Relaxed structures: Pna21 BiInO3(100) on I-42d AgAlSe2(110)

2 cells of BiInO3(100) on 2 of AgAlSe2(110), with [001] along [1-10]; the film is strained by +1.6% and −3.2% in the plane and +1.0% along its normal. The learned potential PET-MAD placed the film on the substrate, for up to three pairs of terminations. DFT then relaxed up to 6 Å on each side of the interface, with the rest of the substrate held and the rest of the film rigid, and the same atoms of each slab alone.

The interface (18 Ag, 18 Al, 28 Bi, 28 In, 84 O and 36 Se atoms), relaxed in r2SCAN+rVV10:
212
Lattice="5.186 6.6733 0 -8.5871 6.6733 0 0 0 53.76" pbc="T T F"
Se 0.319 2.667 7.326
Se -1.382 9.34 7.326
Se -4.285 5.794 7.998
Se 2.602 5.794 7.998
Ag -0.283 0.434 8.436
Ag -1.983 7.108 8.436
Al 2.09 3.532 8.475
Al 0.389 10.205 8.475
Ag -0.524 3.204 9.737
Ag -2.224 9.877 9.737
Se -4.905 9.13 9.864
Se 1.981 9.13 9.864
Al -5.165 6.742 9.983
Al 1.721 6.742 9.983
Se -7.397 5.883 10.208
Se -0.511 5.883 10.208
Se -3.995 5.981 11.953
Se 2.891 5.981 11.953
Ag -4.302 3.347 12.111
Ag 2.584 3.347 12.111
Al -1.714 6.665 12.114
Al 5.172 6.665 12.114
Se 0.114 2.384 12.228
Se -1.586 9.058 12.228
Se -0.722 5.718 14.061
Se -2.422 12.391 14.061
Al -0.85 3.337 14.215
Ag -5.144 6.673 14.215
Ag 1.743 6.673 14.215
Al -2.551 10.01 14.215
Se -3.126 2.624 14.369
Se -4.826 9.297 14.369
Se 0.318 2.624 16.174
Se -1.383 9.297 16.174
Ag 0 0 16.328
Al -4.293 3.337 16.328
Al 2.593 3.337 16.328
Ag -1.7 6.673 16.328
Se -4.165 5.718 16.482
Se 2.722 5.718 16.482
Se -5.015 9.054 18.287
Se 1.871 9.054 18.287
Ag -0.85 3.337 18.441
Al -5.144 6.673 18.441
Al 1.743 6.673 18.441
Ag -2.551 10.01 18.441
Se -7.419 5.961 18.595
Se -0.533 5.961 18.595
Se -3.886 5.829 20.296
Ag 2.397 3.398 20.422
Se 2.87 5.973 20.441
Al -1.676 6.717 20.54
Al -3.42 13.31 20.558
Se 0.016 2.352 20.739
Se -1.571 9.089 20.703
Ag 0.961 9.859 20.7
Se -0.658 5.722 22.465
Ag -5.042 6.487 22.517
Se -4.841 9.14 22.534
Se -2.407 12.369 22.516
Al -1.095 3.359 22.617
Al -2.584 9.964 22.71
Ag 1.917 6.653 22.877
Se -3.275 2.585 23.078
Ag -2.381 6.836 24.093
Ag -0.334 0.396 24.338
Al -6.107 9.572 24.47
Se 0.125 2.926 24.608
Se -1.434 9.194 24.62
Se 3.005 5.261 24.927
Se -4.488 5.662 24.932
Al -4.048 3.205 25.462
O -5.899 8.477 25.812
O -2.458 3.693 26.176
O 0.979 8.141 26.237
Bi 0.69 5.961 26.589
O -2.865 11.037 26.9
Bi -3.833 8.822 26.987
O -0.334 0.725 27.097
O -4.951 3.888 27.119
Bi -6.311 5.558 27.247
In -2.944 5.406 27.323
In 1.323 2.126 27.392
In 4.032 5.442 27.48
O -1.239 6.676 27.526
In -0.594 8.742 27.59
Bi -1.938 2.158 27.699
O -5.424 10.007 27.853
O -0.16 3.383 28.209
O 2.076 6.136 28.236
O -4.244 6.857 28.235
O -2.332 9.056 28.731
O -2.629 4.295 29.133
O -6.885 7.781 29.186
O 0.239 8.263 29.461
O -4.107 11.726 29.534
O -6.03 4.985 29.758
Bi 2.655 3.845 30.049
O -1.738 1.658 30.078
Bi -1.659 7.219 30.091
In -5.2 7.074 30.222
In -0.877 3.774 30.298
In 1.73 7.052 30.309
In -2.581 10.488 30.312
O -0.048 5.7 30.615
Bi 0.127 0.592 30.738
Bi -4.198 3.921 30.68
O -4.461 9.086 30.669
O 0.611 2.693 31.346
O -3.736 6.002 31.31
O 2.629 5.548 31.549
O -1.665 8.885 31.549
O -2.112 3.881 32.11
O -6.406 7.218 32.11
O 1.064 7.675 32.343
O -3.23 11.012 32.343
Bi 0.537 5.602 32.96
Bi -3.757 8.938 32.96
O -0.568 0.749 33.057
O -4.861 4.085 33.057
In 1.264 2.102 33.33
In -3.03 5.438 33.33
In 3.845 5.45 33.346
In -0.448 8.786 33.346
O -1.31 6.679 33.613
O -5.604 10.016 33.613
Bi -2.072 2.276 33.718
Bi -6.366 5.613 33.718
O -0.186 3.293 34.328
O -4.479 6.629 34.328
O 2.107 5.955 34.564
O -2.187 9.292 34.564
O -2.634 4.288 35.127
O -6.927 7.625 35.127
O 0.261 8.296 35.361
O -4.033 11.633 35.361
Bi 2.667 3.947 35.974
Bi -1.627 7.284 35.974
O -1.756 1.673 36.075
O -6.05 5.009 36.075
In -0.894 3.78 36.345
In -5.188 7.117 36.345
In 1.71 7.106 36.359
In -2.584 10.443 36.359
O -0.122 5.754 36.633
O -4.416 9.09 36.633
Bi 0.093 0.596 36.73
Bi -4.201 3.933 36.73
O 0.617 2.672 37.346
O -3.677 6.008 37.346
O 2.629 5.548 37.579
O -1.665 8.885 37.579
O -2.112 3.881 38.14
O -6.406 7.218 38.14
O 1.064 7.675 38.374
O -3.23 11.012 38.374
Bi 0.537 5.602 38.99
Bi -3.757 8.938 38.99
O -0.568 0.749 39.087
O -4.861 4.085 39.087
In 1.264 2.102 39.36
In -3.03 5.438 39.36
In 3.845 5.45 39.376
In -0.448 8.786 39.376
O -1.31 6.679 39.643
O -5.604 10.016 39.643
Bi -2.072 2.276 39.748
Bi -6.366 5.613 39.748
O -0.186 3.293 40.358
O -4.479 6.629 40.358
O 2.107 5.955 40.594
O -2.187 9.292 40.594
O -2.634 4.288 41.157
O -6.927 7.625 41.157
O 0.255 8.309 41.379
O -4.038 11.646 41.379
Bi 2.63 3.921 41.957
Bi -1.664 7.258 41.957
O -1.768 1.667 42.109
O -6.062 5.003 42.109
In -0.918 3.793 42.42
In -5.212 7.13 42.42
In 1.657 7.099 42.386
In -2.637 10.436 42.386
Bi 0.035 0.565 42.727
Bi -4.259 3.902 42.727
O -0.17 5.763 42.695
O -4.463 9.099 42.695
O 0.662 2.648 43.271
O -3.631 5.985 43.271
O 2.605 5.545 43.506
O -1.688 8.881 43.506
O -2.066 3.796 44.345
O -6.359 7.133 44.345
O 1.095 7.762 44.424
O -3.199 11.098 44.424
O -0.602 0.751 45.012
O -4.895 4.087 45.012
In 1.394 2.235 45.227
In -2.899 5.571 45.227
Bi 0.681 5.7 45.21
Bi -3.613 9.037 45.21
In 3.761 5.42 45.293
In -0.532 8.757 45.293
O -1.194 6.704 45.694
O -5.487 10.041 45.694
Bi -1.889 2.167 45.922
Bi -6.182 5.504 45.922
O -0.04 3.005 46.446
O -4.334 6.342 46.446
O 2.337 6.344 46.445
O -1.957 9.68 46.445

The strained slab of Pna21 BiInO3(100) alone (28 Bi, 28 In and 84 O atoms), relaxed in r2SCAN+rVV10:
140
Lattice="5.186 6.6733 0 -8.5871 6.6733 0 0 0 33.6" pbc="T T F"
O -1.777 4.188 6.719
O -6.072 7.525 6.718
O 0.783 7.74 6.729
O -3.511 11.077 6.729
Bi 0.401 5.744 7.251
Bi -3.893 9.08 7.251
O -0.56 0.862 7.462
O -4.853 4.199 7.463
In 1.262 2.008 7.866
Bi -1.999 2.428 7.948
In -3.031 5.344 7.866
In 3.939 5.597 7.924
Bi -6.293 5.765 7.948
In -0.355 8.934 7.924
O -1.294 6.645 8.132
O -5.588 9.982 8.132
O -0.1 3.332 8.743
O -4.393 6.667 8.744
O 2.021 5.961 8.825
O -2.273 9.298 8.825
O -2.623 4.263 9.648
O -6.917 7.6 9.648
O 0.23 8.325 9.873
O -4.063 11.661 9.873
Bi 2.665 3.884 10.435
Bi -1.628 7.221 10.435
O -1.729 1.628 10.454
O -6.023 4.965 10.454
In 1.733 7.09 10.737
In -2.56 10.426 10.737
In -0.885 3.728 10.768
In -5.179 7.065 10.768
O -0.119 5.744 11.041
O -4.412 9.081 11.041
Bi 0.085 0.555 11.193
Bi -4.209 3.892 11.193
O 0.626 2.659 11.779
O -3.667 5.996 11.779
O 2.636 5.543 11.998
O -1.658 8.879 11.998
O -2.105 3.876 12.56
O -6.399 7.212 12.56
O 1.071 7.67 12.793
O -3.223 11.007 12.793
Bi 0.544 5.596 13.409
Bi -3.75 8.933 13.409
O -0.561 0.743 13.507
O -4.854 4.08 13.507
In 1.271 2.096 13.78
In -3.023 5.433 13.78
In 3.852 5.444 13.795
In -0.441 8.781 13.795
O -1.303 6.674 14.062
O -5.597 10.011 14.062
Bi -2.065 2.271 14.167
Bi -6.359 5.607 14.167
O -0.179 3.287 14.777
O -4.473 6.624 14.777
O 2.114 5.949 15.013
O -2.18 9.286 15.013
O -2.627 4.282 15.576
O -6.92 7.619 15.576
O 0.268 8.291 15.81
O -4.026 11.627 15.81
Bi 2.674 3.941 16.424
Bi -1.62 7.278 16.424
O -1.749 1.667 16.524
O -6.043 5.004 16.524
In -0.887 3.775 16.794
In -5.181 7.112 16.794
In 1.717 7.1 16.809
In -2.577 10.437 16.809
O -0.115 5.748 17.083
O -4.409 9.085 17.083
Bi 0.1 0.591 17.179
Bi -4.194 3.927 17.179
O 0.624 2.666 17.795
O -3.67 6.003 17.795
O 2.636 5.543 18.029
O -1.658 8.879 18.029
O -2.105 3.876 18.59
O -6.399 7.212 18.59
O 1.071 7.67 18.823
O -3.223 11.007 18.823
Bi 0.544 5.596 19.439
Bi -3.75 8.933 19.439
O -0.561 0.743 19.537
O -4.854 4.08 19.537
In 1.271 2.096 19.81
In -3.023 5.433 19.81
In 3.852 5.444 19.825
In -0.441 8.781 19.825
O -1.303 6.674 20.092
O -5.597 10.011 20.092
Bi -2.065 2.271 20.197
Bi -6.359 5.607 20.197
O -0.179 3.287 20.807
O -4.473 6.624 20.807
O 2.114 5.949 21.043
O -2.18 9.286 21.043
O -2.627 4.282 21.606
O -6.92 7.619 21.606
O 0.262 8.304 21.829
O -4.031 11.64 21.829
Bi 2.637 3.915 22.407
Bi -1.657 7.252 22.407
O -1.761 1.661 22.559
O -6.055 4.998 22.559
In 1.663 7.093 22.835
In -2.63 10.43 22.835
In -0.911 3.787 22.87
In -5.205 7.124 22.87
O -0.163 5.757 23.144
O -4.456 9.094 23.144
Bi 0.042 0.56 23.177
Bi -4.252 3.897 23.177
O 0.669 2.643 23.721
O -3.624 5.979 23.721
O 2.612 5.539 23.956
O -1.681 8.876 23.956
O -2.059 3.791 24.795
O -6.352 7.127 24.795
O 1.102 7.756 24.874
O -3.192 11.093 24.874
O -0.595 0.745 25.461
O -4.888 4.082 25.461
In 1.401 2.229 25.676
In 3.768 5.415 25.742
In -2.892 5.566 25.676
Bi 0.688 5.694 25.659
In -0.525 8.751 25.742
Bi -3.606 9.031 25.659
O -1.187 6.699 26.143
O -5.48 10.035 26.143
Bi -1.882 2.161 26.371
Bi -6.175 5.498 26.371
O -0.033 3 26.896
O -4.327 6.337 26.896
O 2.344 6.338 26.895
O -1.95 9.675 26.895
